Relaxed structures from a DFT study of the Ir2Si-terminated MnP-type IrSi(101) / 7.3 F atoms per nm² / Ir2Si-terminated MnP-type IrSi(101) junction

They can include metastable forms and reference structures, such as a clean host or a free molecule. Learned potentials proposed many of the starting structures, and made any amorphous part.

The stack (F6Ir72Si72), relaxed in r2SCAN under constraints:
150
Lattice="8.978 0 0 -3.537 9.0969 0 0 0 39" pbc="T T F"
Ir 0.856 2.078 6.511
Ir 5.336 2.075 6.5
Ir -0.323 5.111 6.511
Ir 4.157 5.107 6.5
Ir -1.502 8.143 6.511
Ir 2.978 8.139 6.5
Si 7.606 2.957 6.714
Si 6.427 5.989 6.714
Si 5.248 9.022 6.714
Si 3.153 1.226 7.238
Si 1.974 4.258 7.238
Si 0.795 7.29 7.238
Si 5.537 0.408 8.221
Si 4.358 3.44 8.221
Si 3.179 6.472 8.221
Si -0.095 1.709 8.745
Si -1.274 4.741 8.745
Si -2.452 7.773 8.745
Ir 6.655 2.587 8.947
Ir 5.476 5.62 8.947
Ir 4.297 8.652 8.947
Ir 2.175 2.591 8.959
Ir 0.996 5.623 8.959
Ir -0.183 8.656 8.959
Ir 0.958 0.372 10.652
Ir 5.456 0.376 10.664
Ir -0.221 3.405 10.652
Ir 4.277 3.408 10.664
Ir -1.4 6.437 10.652
Ir 3.098 6.441 10.664
Si 3.227 1.255 10.866
Si 2.048 4.287 10.866
Si 0.869 7.319 10.866
Si 6.574 2.556 11.39
Si 5.395 5.588 11.39
Si 4.216 8.62 11.39
Si -0.037 1.754 12.369
Si -1.217 4.756 12.378
Si -2.314 7.808 12.375
Si 3.341 3.02 12.875
Si 0.895 9.085 12.868
Si 2.236 6.04 12.982
Ir 2.205 0.942 13.123
Ir 6.754 1.028 13.093
Ir 1.115 3.912 13.102
Ir 5.594 3.919 13.099
Ir 0.003 6.807 13.051
Ir 4.478 6.778 13.19
Ir 2.071 8.032 14.589
Si 4.491 8.704 14.609
Ir -2.254 7.597 14.714
Ir 4.352 1.655 14.78
Ir -1.318 4.78 14.795
Ir -0.162 1.821 14.862
Ir 3.332 4.586 14.895
Si 6.585 2.67 15.132
Si 5.451 5.587 15.298
Si -0.037 6.787 15.442
Si 0.993 3.961 15.49
Si 2.041 0.691 15.66
Si 4.55 0.059 16.494
Si 3.375 2.904 16.536
F 2.869 7.267 16.677
Si 2.513 5.673 16.794
F 5.432 6.094 16.891
Si 7.93 1.337 17.073
Ir 5.693 2.014 17.225
Ir 1.123 2.427 17.322
Ir 0.248 5.254 17.362
Ir -0.72 7.908 17.429
F 4.605 8.891 17.459
F 3.339 5.599 18.178
Si 2.13 0.701 18.547
Ir -1.136 3.167 18.661
Si 5.583 3.825 18.697
Ir -2.088 5.781 18.82
Ir 3.467 2.733 18.906
Si 0.818 6.942 19.004
F 2.212 7.687 19.204
F 4.755 8.578 19.965
Ir 1.109 2.245 20.197
Ir 0.135 5.094 20.218
Ir -0.975 7.937 20.241
Ir 5.753 1.969 20.328
Ir 4.608 5.085 20.436
Si 2.344 4.292 20.517
Si 3.553 1.006 20.578
Si 0.547 0.044 20.844
Si 7.88 2.753 20.994
Si -2.216 5.943 21.163
Si 6.741 0.606 22.028
Si 5.491 3.631 22.011
Si 4.367 6.802 22.052
Si 2.258 2.451 22.534
Si 0.97 5.518 22.455
Si -0.114 8.336 22.509
Ir 4.449 1.362 22.747
Ir -0.048 1.485 22.714
Ir -1.202 4.412 22.679
Ir -2.477 7.756 22.692
Ir 3.161 4.717 22.764
Ir 2.232 7.632 22.832
Ir 2.33 0.688 24.447
Ir 1.15 3.741 24.442
Ir 5.618 3.678 24.415
Ir -0.04 6.73 24.391
Ir 6.785 0.815 24.467
Ir 4.538 6.685 24.47
Si -2.261 5.834 24.604
Si 5.452 8.916 24.648
Si -1.085 2.872 24.653
Si 4.481 1.531 25.186
Si 3.33 4.576 25.179
Si 2.183 7.623 25.187
Si 2.131 2.362 26.148
Si 0.952 5.394 26.148
Si -0.227 8.426 26.148
Si 7.763 1.061 26.673
Si 6.584 4.093 26.673
Si 5.405 7.125 26.673
Ir 1.013 0.182 26.875
Ir 5.493 0.178 26.887
Ir -0.166 3.214 26.875
Ir 4.314 3.211 26.887
Ir -1.345 6.247 26.875
Ir 3.135 6.243 26.887
Ir 2.212 2.393 28.591
Ir 6.711 2.397 28.58
Ir 1.033 5.426 28.591
Ir 5.532 5.429 28.58
Ir -0.146 8.458 28.591
Ir 4.353 8.462 28.58
Si 4.441 1.515 28.794
Si 3.262 4.547 28.794
Si 2.083 7.579 28.794
Si 1.095 0.214 29.318
Si -0.084 3.246 29.318
Si -1.263 6.278 29.318
Si 7.688 1.032 30.301
Si 6.509 4.064 30.301
Si 5.33 7.096 30.301
Si 3.163 2.763 30.825
Si 1.984 5.795 30.825
Si 0.805 8.828 30.825
Ir 0.893 1.881 31.039
Ir 5.392 1.884 31.027
Ir -0.286 4.913 31.039
Ir 4.213 4.917 31.027
Ir -1.465 7.945 31.039
Ir 3.034 7.949 31.027

The stack (F6Ir71Si71), relaxed in r2SCAN under constraints:
148
Lattice="8.978 0 0 -3.537 9.0969 0 0 0 39" pbc="T T F"
Ir 0.856 2.078 6.511
Ir 5.336 2.075 6.5
Ir -0.323 5.111 6.511
Ir 4.157 5.107 6.5
Ir -1.502 8.143 6.511
Ir 2.978 8.139 6.5
Si 7.606 2.957 6.714
Si 6.427 5.989 6.714
Si 5.248 9.022 6.714
Si 3.153 1.226 7.238
Si 1.974 4.258 7.238
Si 0.795 7.29 7.238
Si 5.537 0.408 8.221
Si 4.358 3.44 8.221
Si 3.179 6.472 8.221
Si -0.095 1.709 8.745
Si -1.274 4.741 8.745
Si -2.452 7.773 8.745
Ir 6.655 2.587 8.947
Ir 5.476 5.62 8.947
Ir 4.297 8.652 8.947
Ir 2.175 2.591 8.959
Ir 0.996 5.623 8.959
Ir -0.183 8.656 8.959
Ir 0.958 0.372 10.652
Ir 5.456 0.376 10.664
Ir -0.221 3.405 10.652
Ir 4.277 3.408 10.664
Ir -1.4 6.437 10.652
Ir 3.098 6.441 10.664
Si 3.227 1.255 10.866
Si 2.048 4.287 10.866
Si 0.869 7.319 10.866
Si 6.574 2.556 11.39
Si 5.395 5.588 11.39
Si 4.216 8.62 11.39
Si -2.409 7.79 12.349
Si 0.05 1.752 12.378
Si -1.236 4.762 12.375
Si 3.262 3.014 12.922
Si 2.102 6.123 12.852
Si 1.063 9.075 12.863
Ir 2.381 0.744 13.074
Ir 6.827 0.91 13.142
Ir 5.543 3.896 13.114
Ir 1.033 4.011 13.111
Ir -0.131 7.018 13.09
Ir 4.407 6.966 13.117
Ir 0.232 1.658 14.782
Ir -1.399 4.825 14.781
Ir -2.394 7.841 14.812
Ir 2.056 7.765 14.824
Ir 4.562 1.525 14.87
Ir 3.067 4.943 14.876
Si 4.27 8.672 14.92
Si 6.743 2.532 15.016
Si 5.306 5.642 14.974
Si 2.314 0.887 15.462
Si 0.888 3.855 15.489
Si -0.155 6.913 15.512
Si 3.787 3.222 16.173
Si 4.622 0.007 16.64
Si 2.101 6.093 16.664
Ir -0.984 2.647 16.987
Ir 6.342 6.237 16.966
Ir 5.193 8.892 17.085
Ir -0.03 5.235 17.179
Ir -1.095 8.426 17.201
F 2.694 2.812 17.283
F 4.88 3.519 17.502
Si 6.506 4.167 17.905
Ir 2.646 8.025 18.13
Si 4.522 6.71 18.181
Si 7.145 1.061 18.428
Si 0.497 7.169 18.619
Si 1.343 0.679 18.772
F 1.231 2.236 19.009
F 4.172 1.789 19.332
F 2.894 4.462 19.475
Ir 7.247 2.951 19.806
Ir 5.929 5.751 19.797
Ir 4.945 8.617 19.8
Ir -0.388 5.375 19.904
Ir -1.326 7.951 19.967
Si 5.261 1.911 20.505
Si 2.639 8.054 20.505
Si 3.805 4.975 20.693
F 2.392 2.541 21.041
Si 7.76 1.184 21.473
Si 6.126 4.158 21.545
Si 4.998 7.091 21.59
Si 0.697 5.568 21.932
Si -0.337 8.576 21.945
Ir 5.345 0.323 22.182
Ir 4.125 3.146 22.221
Ir -0.57 3.566 22.215
Ir -1.683 6.319 22.172
Ir 2.802 6.457 22.223
Si 1.336 2.238 22.293
Ir -2.696 9.069 22.256
Ir 2.878 1.075 23.91
Ir 7.449 1.109 23.893
Ir 1.648 4.139 23.894
Ir 6.09 4.191 23.949
Ir 0.497 7.178 23.901
Ir 5.001 7.056 23.971
Si 3.874 4.99 24.132
Si 5.204 1.966 24.169
Si 2.816 8.069 24.171
Si -1.66 6.323 24.648
Si 0.687 0.222 24.671
Si -0.544 3.288 24.657
Si 1.875 2.459 25.637
Si 0.696 5.491 25.637
Si -0.483 8.523 25.637
Si 6.4 0.727 26.161
Si 5.221 3.76 26.161
Si 4.042 6.792 26.161
Ir -0.308 1.61 26.375
Ir 4.171 1.606 26.363
Ir -1.487 4.642 26.375
Ir 2.992 4.638 26.363
Ir -2.666 7.674 26.375
Ir 1.813 7.671 26.363
Ir 1.794 2.427 28.08
Ir 6.273 2.423 28.068
Ir 0.615 5.459 28.08
Ir 5.094 5.456 28.068
Ir -0.564 8.492 28.08
Ir 3.915 8.488 28.068
Si 0.744 0.274 28.282
Si -0.435 3.306 28.282
Si -1.614 6.338 28.282
Si 4.09 1.575 28.806
Si 2.911 4.607 28.806
Si 1.732 7.639 28.806
Si 6.474 0.756 29.789
Si 5.296 3.789 29.789
Si 4.117 6.821 29.789
Si 0.843 2.057 30.314
Si -0.336 5.09 30.314
Si -1.515 8.122 30.314
Ir 3.112 2.94 30.527
Ir 7.592 2.936 30.516
Ir 1.933 5.972 30.527
Ir 6.413 5.968 30.516
Ir 0.754 9.004 30.527
Ir 5.234 9.001 30.516

The stack (F6Ir73Si73), relaxed in r2SCAN under constraints:
152
Lattice="8.978 0 0 -3.537 9.0969 0 0 0 39" pbc="T T F"
Ir 0.856 2.078 6.511
Ir 5.336 2.075 6.5
Ir -0.323 5.111 6.511
Ir 4.157 5.107 6.5
Ir -1.502 8.143 6.511
Ir 2.978 8.139 6.5
Si 7.606 2.957 6.714
Si 6.427 5.989 6.714
Si 5.248 9.022 6.714
Si 3.153 1.226 7.238
Si 1.974 4.258 7.238
Si 0.795 7.29 7.238
Si 5.537 0.408 8.221
Si 4.358 3.44 8.221
Si 3.179 6.472 8.221
Si -0.095 1.709 8.745
Si -1.274 4.741 8.745
Si -2.452 7.773 8.745
Ir 6.655 2.587 8.947
Ir 5.476 5.62 8.947
Ir 4.297 8.652 8.947
Ir 2.175 2.591 8.959
Ir 0.996 5.623 8.959
Ir -0.183 8.656 8.959
Ir 0.958 0.372 10.652
Ir 5.456 0.376 10.664
Ir -0.221 3.405 10.652
Ir 4.277 3.408 10.664
Ir -1.4 6.437 10.652
Ir 3.098 6.441 10.664
Si 3.227 1.255 10.866
Si 2.048 4.287 10.866
Si 0.869 7.319 10.866
Si 6.574 2.556 11.39
Si 5.395 5.588 11.39
Si 4.216 8.62 11.39
Si -0.02 1.742 12.353
Si -1.158 4.779 12.381
Si -2.414 7.795 12.381
Si 4.537 0.022 12.863
Si 3.354 3.02 12.865
Si 2.102 6.107 12.969
Ir 2.307 0.829 13.061
Ir 6.794 0.873 13.1
Ir 1.178 3.91 13.088
Ir 5.629 3.895 13.054
Ir -0.16 7.043 13.135
Ir 4.358 7.038 13.171
Ir -0.036 1.718 14.724
Ir 4.442 1.703 14.769
Ir -1.194 4.535 14.753
Ir 3.372 4.665 14.831
Ir 1.928 7.944 14.84
Si 5.619 5.585 14.867
Ir -2.52 7.882 14.872
Si 4.22 8.738 15.127
Si 6.652 2.529 15.164
Si 2.188 0.933 15.459
Si 1.094 3.739 15.515
Si -0.269 7.03 15.622
Si 3.437 3.028 16.431
Si 2.281 6.127 16.355
Si 4.575 0.172 16.608
F 6.737 2.451 16.811
Ir 0.121 5.221 17.033
Si 5.558 7.674 17.128
Ir 3.343 8.335 17.3
Ir 1.475 2.203 17.414
Ir -1.208 8.612 17.377
F 5.457 6.107 17.46
F 4.574 3.43 17.705
F 6.674 4.435 18.282
Si -0.051 7.042 18.651
Ir 0.113 0.302 18.804
Si 6.867 1.026 18.808
Si 1.579 4.039 18.829
Ir 2.11 6.303 18.776
Ir 4.707 0.104 18.957
Ir -0.72 2.888 19.135
Si 5.392 3.964 19.144
F 4.253 5.036 19.421
F 6.296 5.854 20.176
Ir 1.503 2.204 20.397
Ir -0.988 8.521 20.43
Ir 3.469 8.234 20.495
Si 3.71 1.598 20.649
Ir 5.919 2.344 20.597
Ir 0.474 5.095 20.681
Si 1.253 7.373 20.851
Si -3.307 9.02 21.132
Si -1.473 6.335 21.154
Si -0.82 3.085 21.462
Si 6.885 0.795 22.247
Si 4.51 6.885 22.215
Si 5.727 3.972 22.322
Si 2.336 2.684 22.621
Si 0.057 8.766 22.76
Ir 0.205 1.523 22.925
Si 1.248 5.555 22.868
Ir -2.273 7.781 22.899
Ir 4.542 1.883 22.984
Ir -1.134 4.902 23.005
Ir 2.258 7.689 22.997
Ir 3.584 4.793 23.06
Ir 1.341 3.856 24.627
Ir 2.515 0.919 24.672
Ir 6.985 0.852 24.661
Ir 5.887 3.843 24.73
Ir 0.126 6.995 24.683
Ir 4.606 7.089 24.691
Si -0.894 2.993 24.83
Si 0.276 0.041 24.899
Si -2.187 6.093 24.889
Si 4.692 1.746 25.408
Si 3.546 4.797 25.419
Si 2.298 7.809 25.429
Si 2.308 2.569 26.387
Si 1.129 5.601 26.387
Si -0.05 8.633 26.387
Si 7.94 1.268 26.912
Si 6.761 4.3 26.912
Si 5.582 7.332 26.912
Ir 1.191 0.389 27.114
Ir 5.67 0.385 27.125
Ir 0.012 3.421 27.114
Ir 4.491 3.417 27.125
Ir 3.312 6.45 27.125
Ir -1.167 6.453 27.114
Ir 2.389 2.6 28.83
Ir 6.888 2.604 28.819
Ir 1.21 5.633 28.83
Ir 5.709 5.636 28.819
Ir 0.031 8.665 28.83
Ir 4.53 8.669 28.819
Si 4.618 1.721 29.032
Si 3.439 4.754 29.032
Si 2.26 7.786 29.032
Si 1.272 0.42 29.557
Si 0.093 3.453 29.557
Si -1.086 6.485 29.557
Si 7.865 1.239 30.539
Si 6.686 4.271 30.539
Si 5.507 7.303 30.539
Si 3.34 2.97 31.064
Si 2.161 6.002 31.064
Si 0.982 9.035 31.064
Ir 1.071 2.088 31.278
Ir 5.569 2.091 31.266
Ir -0.108 5.12 31.278
Ir 4.39 5.123 31.266
Ir -1.287 8.152 31.278
Ir 3.211 8.156 31.266

The stack (F6Ir72Si72), relaxed in r2SCAN under constraints:
150
Lattice="8.978 0 0 -3.537 9.0969 0 0 0 39" pbc="T T F"
Ir 0.856 2.078 6.511
Ir 5.336 2.075 6.5
Ir -0.323 5.111 6.511
Ir 4.157 5.107 6.5
Ir -1.502 8.143 6.511
Ir 2.978 8.139 6.5
Si 7.606 2.957 6.714
Si 6.427 5.989 6.714
Si 5.248 9.022 6.714
Si 3.153 1.226 7.238
Si 1.974 4.258 7.238
Si 0.795 7.29 7.238
Si 5.537 0.408 8.221
Si 4.358 3.44 8.221
Si 3.179 6.472 8.221
Si -0.095 1.709 8.745
Si -1.274 4.741 8.745
Si -2.452 7.773 8.745
Ir 6.655 2.587 8.947
Ir 5.476 5.62 8.947
Ir 4.297 8.652 8.947
Ir 2.175 2.591 8.959
Ir 0.996 5.623 8.959
Ir -0.183 8.656 8.959
Ir 0.958 0.372 10.652
Ir 5.456 0.376 10.664
Ir -0.221 3.405 10.652
Ir 4.277 3.408 10.664
Ir -1.4 6.437 10.652
Ir 3.098 6.441 10.664
Si 3.227 1.255 10.866
Si 2.048 4.287 10.866
Si 0.869 7.319 10.866
Si 6.574 2.556 11.39
Si 5.395 5.588 11.39
Si 4.216 8.62 11.39
Si -0.047 1.73 12.36
Si -1.137 4.782 12.398
Si -2.376 7.819 12.384
Si 4.468 0.033 12.911
Si 3.391 3.042 12.867
Si 2.149 6.039 12.964
Ir 2.231 0.943 13.081
Ir 6.775 0.884 13.092
Ir 1.164 3.827 13.068
Ir 5.677 3.861 13.098
Ir -0.133 6.953 13.131
Ir 4.396 7.044 13.121
Ir 4.427 1.746 14.71
Ir 3.382 4.751 14.668
Ir -0.102 1.737 14.778
Ir -1.084 4.514 14.806
Si 5.707 5.646 14.804
Ir 1.904 7.813 14.792
Ir -2.522 7.963 14.831
Si 6.617 2.547 15.055
Si 4.186 8.731 15.104
Si 2.224 1.098 15.523
Si 1.293 3.697 15.482
Si -0.308 6.853 15.648
Si 2.32 6.09 16.348
Si 4.537 0.147 16.442
Si 5.521 7.573 17.032
F 5.774 5.964 17.17
Ir 3.268 8.172 17.193
F 4.313 3.56 17.286
Ir 0.426 5.022 17.268
Ir -1.305 8.57 17.307
Ir 1.038 2.132 17.41
F 6.906 2.29 17.462
Si -0.184 6.899 18.533
Si 6.764 1.079 18.555
F 3.881 5.637 18.605
Si 4.548 4.18 18.741
F 6.136 4.22 18.739
Ir 8.811 0.025 18.838
Ir 1.039 9.017 18.77
Si 2.722 1.375 18.92
Si 1.678 3.829 18.898
F 5.813 6.137 19.993
Ir 0.107 5.098 20.231
Ir 0.774 2.155 20.32
Ir 5.577 1.854 20.438
Ir 3.368 3.186 20.408
Ir -1.21 8.588 20.447
Ir 3.233 8.286 20.452
Si 0.978 7.382 20.655
Si 7.603 2.901 20.941
Si -1.837 6.334 20.878
Si 5.413 9.05 21.266
Si 5.26 3.823 22.005
Si 4.202 6.831 22.081
Si 6.453 0.706 22.207
Si 1.885 2.57 22.499
Si 0.871 5.428 22.537
Ir -1.514 4.642 22.56
Si -0.241 8.701 22.654
Ir 3.195 4.755 22.842
Ir 1.911 7.544 22.844
Ir -2.508 7.555 22.805
Ir -0.371 1.776 22.868
Ir 4.109 1.869 22.907
Ir 6.541 0.809 24.541
Ir 2.067 0.861 24.506
Ir 0.929 3.879 24.468
Ir 5.518 3.883 24.509
Ir -0.213 6.814 24.482
Ir 4.276 6.93 24.524
Si 7.65 2.977 24.745
Si 6.482 6.007 24.717
Si 5.286 9.066 24.676
Si 3.135 4.718 25.241
Si 4.288 1.684 25.262
Si 1.942 7.723 25.258
Si 1.919 2.497 26.218
Si 0.74 5.529 26.218
Si -0.439 8.561 26.218
Si 7.551 1.196 26.743
Si 6.372 4.228 26.743
Si 5.193 7.26 26.743
Ir 0.802 0.317 26.945
Ir -0.377 3.349 26.945
Ir -1.556 6.382 26.945
Ir 5.282 0.313 26.956
Ir 4.103 3.346 26.956
Ir 2.924 6.378 26.956
Ir 6.499 2.532 28.65
Ir 5.32 5.564 28.65
Ir 4.141 8.597 28.65
Ir 2.001 2.528 28.661
Ir 0.822 5.561 28.661
Ir -0.357 8.593 28.661
Si 4.229 1.65 28.863
Si 3.05 4.682 28.863
Si 1.871 7.714 28.863
Si 0.883 0.349 29.388
Si -0.296 3.381 29.388
Si -1.475 6.413 29.388
Si 7.477 1.167 30.37
Si 6.298 4.199 30.37
Si 5.119 7.231 30.37
Si 2.952 2.898 30.895
Si 1.773 5.93 30.895
Si 0.594 8.963 30.895
Ir 0.682 2.016 31.108
Ir 5.18 2.019 31.097
Ir -0.497 5.048 31.108
Ir 4.001 5.052 31.097
Ir -1.676 8.08 31.108
Ir 2.822 8.084 31.097

The stack (F6Ir73Si73), relaxed in r2SCAN under constraints:
152
Lattice="8.978 0 0 -3.537 9.0969 0 0 0 39" pbc="T T F"
Ir 0.856 2.078 6.511
Ir 5.336 2.075 6.5
Ir -0.323 5.111 6.511
Ir 4.157 5.107 6.5
Ir -1.502 8.143 6.511
Ir 2.978 8.139 6.5
Si 7.606 2.957 6.714
Si 6.427 5.989 6.714
Si 5.248 9.022 6.714
Si 3.153 1.226 7.238
Si 1.974 4.258 7.238
Si 0.795 7.29 7.238
Si 5.537 0.408 8.221
Si 4.358 3.44 8.221
Si 3.179 6.472 8.221
Si -0.095 1.709 8.745
Si -1.274 4.741 8.745
Si -2.452 7.773 8.745
Ir 6.655 2.587 8.947
Ir 5.476 5.62 8.947
Ir 4.297 8.652 8.947
Ir 2.175 2.591 8.959
Ir 0.996 5.623 8.959
Ir -0.183 8.656 8.959
Ir 0.958 0.372 10.652
Ir 5.456 0.376 10.664
Ir -0.221 3.405 10.652
Ir 4.277 3.408 10.664
Ir -1.4 6.437 10.652
Ir 3.098 6.441 10.664
Si 3.227 1.255 10.866
Si 2.048 4.287 10.866
Si 0.869 7.319 10.866
Si 6.574 2.556 11.39
Si 5.395 5.588 11.39
Si 4.216 8.62 11.39
Si -0.04 1.731 12.344
Si -1.157 4.788 12.386
Si -2.409 7.797 12.393
Si 4.508 0.02 12.871
Si 3.365 3.022 12.862
Ir 5.627 3.889 13.048
Si 2.109 6.107 13.003
Ir 2.295 0.865 13.084
Ir 6.771 0.857 13.085
Ir 1.189 3.893 13.063
Ir -0.163 7.033 13.154
Ir 4.349 7.047 13.198
Ir -0.111 1.703 14.73
Ir 4.434 1.718 14.82
Ir -1.192 4.562 14.76
Ir 3.458 4.597 14.864
Si 5.643 5.598 14.888
Ir -2.516 7.913 14.893
Ir 1.892 7.978 14.856
Si 6.634 2.558 14.957
Si 4.182 8.735 15.191
Si 1.154 3.761 15.391
Si 2.143 0.948 15.486
Si -0.292 7.018 15.685
Si 2.381 6.144 16.318
Si 4.574 0.199 16.645
Si 3.419 2.98 16.553
Ir 0.35 5.12 16.957
Si 5.549 7.708 17.129
Ir 1.064 2.267 17.242
Ir 3.297 8.253 17.376
F 5.663 6.17 17.482
Ir -1.239 8.731 17.482
F 7.288 2.355 17.642
F 5.639 3.976 17.674
F -1.294 5.583 18.667
Si -0.372 6.957 18.657
Si 6.924 1.261 18.804
Ir 3.154 2.281 18.793
Ir -0.013 0.14 18.922
Si 1.535 4.046 18.937
Ir 1.831 6.391 18.894
Ir 4.76 0.14 18.952
Si 4.847 3.806 19.033
F 4.231 5.244 19.36
Ir -1.135 8.555 20.425
F 6.167 5.863 20.505
Ir 1.107 2.237 20.609
Ir 5.699 2.332 20.587
Ir 3.326 8.328 20.626
Ir 0.369 5.016 20.878
Si 1.048 7.379 20.901
Si 3.449 1.469 20.981
Si 0.043 0.049 21.275
Si -1.113 3.064 21.267
Si -1.591 6.335 21.458
Si 4.347 6.949 22.309
Si 6.636 0.836 22.365
Si 5.564 3.959 22.374
Si 2.078 2.772 22.786
Si -0.104 8.766 22.923
Si 1.102 5.536 22.995
Ir -2.433 7.935 22.997
Ir -0.131 1.717 23.084
Ir 4.329 1.936 23.084
Ir -1.212 4.617 23.122
Ir 2.053 7.676 23.091
Ir 3.444 4.829 23.159
Ir 6.747 0.881 24.78
Ir 2.312 0.962 24.785
Ir 1.175 3.917 24.79
Ir 5.69 3.853 24.836
Ir -0.072 6.976 24.785
Ir 4.434 7.122 24.779
Si -2.363 6.088 24.948
Si 0.07 0.095 25.001
Si -1.093 3.016 25.029
Si 4.483 1.771 25.54
Si 3.381 4.821 25.529
Si 2.12 7.824 25.533
Si 2.116 2.589 26.504
Si 0.937 5.621 26.504
Si -0.242 8.654 26.504
Si 7.748 1.288 27.028
Si 6.569 4.32 27.028
Si 5.39 7.353 27.028
Ir 0.998 0.409 27.23
Ir 5.478 0.406 27.242
Ir -0.181 3.442 27.23
Ir 4.299 3.438 27.242
Ir -1.36 6.474 27.23
Ir 3.12 6.47 27.242
Ir 2.197 2.621 28.947
Ir 6.695 2.624 28.935
Ir 1.018 5.653 28.947
Ir 5.516 5.657 28.935
Ir -0.161 8.685 28.947
Ir 4.337 8.689 28.935
Si 4.426 1.742 29.149
Si 3.247 4.774 29.149
Si 2.068 7.806 29.149
Si 1.08 0.441 29.673
Si -0.099 3.473 29.673
Si -1.278 6.505 29.673
Si 7.673 1.259 30.656
Si 6.494 4.291 30.656
Si 5.315 7.324 30.656
Si 3.148 2.99 31.18
Si 1.969 6.023 31.18
Si 0.79 9.055 31.18
Ir 0.878 2.108 31.394
Ir 5.377 2.112 31.383
Ir -0.301 5.14 31.394
Ir 4.198 5.144 31.383
Ir -1.48 8.172 31.394
Ir 3.019 8.176 31.383

The stack (F6Ir71Si71), relaxed in r2SCAN under constraints:
148
Lattice="8.978 0 0 -3.537 9.0969 0 0 0 39" pbc="T T F"
Ir 0.856 2.078 6.511
Ir 5.336 2.075 6.5
Ir -0.323 5.111 6.511
Ir 4.157 5.107 6.5
Ir -1.502 8.143 6.511
Ir 2.978 8.139 6.5
Si 7.606 2.957 6.714
Si 6.427 5.989 6.714
Si 5.248 9.022 6.714
Si 3.153 1.226 7.238
Si 1.974 4.258 7.238
Si 0.795 7.29 7.238
Si 5.537 0.408 8.221
Si 4.358 3.44 8.221
Si 3.179 6.472 8.221
Si -0.095 1.709 8.745
Si -1.274 4.741 8.745
Si -2.452 7.773 8.745
Ir 6.655 2.587 8.947
Ir 5.476 5.62 8.947
Ir 4.297 8.652 8.947
Ir 2.175 2.591 8.959
Ir 0.996 5.623 8.959
Ir -0.183 8.656 8.959
Ir 0.958 0.372 10.652
Ir 5.456 0.376 10.664
Ir -0.221 3.405 10.652
Ir 4.277 3.408 10.664
Ir -1.4 6.437 10.652
Ir 3.098 6.441 10.664
Si 3.227 1.255 10.866
Si 2.048 4.287 10.866
Si 0.869 7.319 10.866
Si 6.574 2.556 11.39
Si 5.395 5.588 11.39
Si 4.216 8.62 11.39
Si -0.014 1.734 12.386
Si -1.219 4.74 12.366
Si -2.333 7.84 12.374
Si 3.339 3.061 12.908
Si 2.192 6.099 12.874
Si 0.906 9.062 12.895
Ir 6.743 0.916 13.079
Ir 2.277 0.973 13.111
Ir 1.126 3.955 13.068
Ir -0.064 6.84 13.104
Ir 4.462 6.981 13.06
Ir 5.586 3.843 13.187
Ir -1.204 4.495 14.745
Ir -0.096 1.676 14.797
Ir 3.258 4.98 14.783
Ir 2.134 7.775 14.805
Ir -2.49 7.986 14.752
Ir 4.46 1.476 14.866
Si 5.647 5.781 14.988
Si 4.264 8.663 14.978
Si 6.716 2.286 15.228
Si 1.04 4.02 15.426
Si -0.455 6.671 15.422
Si 2.147 0.849 15.677
Si 3.28 3.056 16.223
Ir 5.445 3.866 16.341
Si 2.268 6.203 16.551
Si 1.076 9.001 16.558
Ir 1.185 2.557 17.204
Ir 0.242 5.33 17.267
Ir -0.887 8.023 17.258
F 3.305 6.557 17.727
F 5.019 8.85 17.656
F 5.53 0.43 17.768
F 6.314 6.434 17.87
Si 0.988 0.42 18.059
Ir 7.613 3.27 18.289
Si 5.934 4.883 18.356
Ir 3.415 3.357 18.582
Si 0.296 7.154 19.18
F 1.779 7.687 19.493
Ir 1.021 2.366 19.894
F 4.203 8.851 19.913
Ir 5.586 2.394 20.034
Ir -0.079 5.055 20.007
Ir -1.356 8.632 19.995
Si 3.342 1.56 20.185
Si 2.191 4.561 20.215
Ir 4.543 5.375 20.184
Si 0.055 0.324 20.713
Si 7.735 2.995 20.657
Si -2.326 6.255 20.921
Si 6.429 0.949 21.751
Si 5.359 3.945 21.756
Si 4.172 7.052 21.801
Si 0.738 5.789 22.161
Si -0.314 8.704 22.231
Si 2.012 2.754 22.267
Ir -2.685 8.074 22.444
Ir 4.2 1.746 22.462
Ir -0.288 1.813 22.496
Ir -1.382 4.646 22.465
Ir 2.93 5.013 22.471
Ir 2.022 7.912 22.551
Ir -0.251 7.049 24.109
Ir 2.108 1.001 24.184
Ir 6.544 1.108 24.199
Ir 0.937 4.037 24.188
Ir 5.384 4.012 24.165
Ir 4.324 6.965 24.208
Si 6.523 6.142 24.307
Si 8.749 0.109 24.4
Si 7.652 3.172 24.417
Si 4.257 1.845 24.915
Si 3.101 4.877 24.908
Si 1.958 7.93 24.906
Si 1.906 2.669 25.883
Si 0.727 5.702 25.883
Si -0.452 8.734 25.883
Si 7.538 1.368 26.408
Si 6.359 4.401 26.408
Si 5.18 7.433 26.408
Ir 0.789 0.49 26.61
Ir 5.268 0.486 26.622
Ir -0.39 3.522 26.61
Ir 4.089 3.518 26.622
Ir -1.569 6.554 26.61
Ir 2.91 6.551 26.622
Ir 1.987 2.701 28.326
Ir 6.486 2.705 28.315
Ir 0.808 5.733 28.326
Ir 5.307 5.737 28.315
Ir -0.371 8.766 28.326
Ir 4.128 8.769 28.315
Si 4.216 1.822 28.528
Si 3.037 4.855 28.528
Si 1.858 7.887 28.528
Si 0.87 0.521 29.053
Si -0.309 3.554 29.053
Si -1.488 6.586 29.053
Si 7.463 1.339 30.036
Si 6.284 4.372 30.036
Si 5.105 7.404 30.036
Si 4.117 0.038 30.56
Si 2.938 3.071 30.56
Si 1.759 6.103 30.56
Ir 0.668 2.188 30.774
Ir 5.167 2.192 30.762
Ir -0.511 5.221 30.774
Ir 3.988 5.224 30.762
Ir -1.689 8.253 30.774
Ir 2.809 8.257 30.762
